Relaxed structures from a DFT study of gaseous YCl2(OEt); name: dichloro(ethoxo)yttrium

They can include metastable forms and fragments. An ion may have rearranged or come apart. Learned potentials proposed many of the starting structures.

The neutral form of YCl2(OEt) (2 C, 2 Cl, 5 H, 1 O and 1 Y atoms, singlet), relaxed in ωB97X-D3(BJ):
11
pbc="F F F"
Y 1.43 0.01 -2.01
Cl 3.813 -0.526 -1.669
Cl 0.319 -0.041 -4.21
C -0.97 -0.571 1.323
C -0.46 0.721 0.705
O 0.332 0.461 -0.426
H -1.584 -0.36 2.202
H -0.133 -1.203 1.63
H -1.579 -1.124 0.603
H -1.304 1.357 0.413
H 0.136 1.278 1.439

The cation of YCl2(OEt) (2 C, 2 Cl, 5 H, 1 O and 1 Y atoms, charge +1, doublet), relaxed in ωB97X-D3(BJ):
11
pbc="F F F"
Y 1.444 0.82 -1.911
Cl 1.821 -1.497 -2.278
Cl -0.59 1.712 -2.755
C -0.904 -0.602 0.552
C 0.158 0.281 1.151
O 1.049 0.839 0.299
H -1.555 -0.988 1.337
H -0.45 -1.451 0.035
H -1.517 -0.037 -0.155
H -0.23 1.126 1.775
H 0.774 -0.204 1.951

The anion of YCl2(OEt) (2 C, 2 Cl, 5 H, 1 O and 1 Y atoms, charge -1, doublet), relaxed in ωB97X-D3(BJ):
11
pbc="F F F"
Y 1.811 -0.761 -1.593
Cl 3.352 0.924 -2.685
Cl 0.135 -1.751 -3.209
C -1.361 -0.136 0.946
C 0.001 0.553 0.964
O 0.847 0.037 -0.002
H -2.025 0.283 1.711
H -1.241 -1.207 1.133
H -1.83 -0.015 -0.033
H -0.14 1.635 0.807
H 0.452 0.437 1.962

The neutral form of YCl(OEt) (2 C, 1 Cl, 5 H, 1 O and 1 Y atoms, doublet), relaxed in ωB97X-D3(BJ):
10
pbc="F F F"
Y -0.515 0.025 2.759
Cl -2.671 -1.136 2.757
C -0.129 -0.099 -1.206
C 0.945 0.378 -0.241
O 0.495 0.323 1.09
H 0.232 -0.054 -2.237
H -0.413 -1.131 -0.983
H -1.021 0.527 -1.125
H 1.843 -0.243 -0.338
H 1.233 1.41 -0.475

The cation of YCl(OEt) (2 C, 1 Cl, 5 H, 1 O and 1 Y atoms, charge +1, singlet), relaxed in ωB97X-D3(BJ):
10
pbc="F F F"
Y -0.578 -0.032 2.735
Cl -2.579 -1.237 2.326
C -0.124 -0.07 -1.165
C 0.937 0.39 -0.189
O 0.448 0.308 1.162
H 0.264 -0.01 -2.184
H -0.412 -1.106 -0.971
H -1.013 0.561 -1.103
H 1.833 -0.232 -0.246
H 1.225 1.428 -0.365

The anion of YCl(OEt) (2 C, 1 Cl, 5 H, 1 O and 1 Y atoms, charge -1, singlet), relaxed in ωB97X-D3(BJ):
10
pbc="F F F"
Y -0.506 0.024 2.792
Cl -2.74 -1.14 2.825
C -0.113 -0.116 -1.218
C 0.942 0.397 -0.241
O 0.5 0.334 1.071
H 0.247 -0.062 -2.252
H -0.367 -1.154 -0.987
H -1.026 0.48 -1.132
H 1.862 -0.197 -0.357
H 1.202 1.435 -0.501
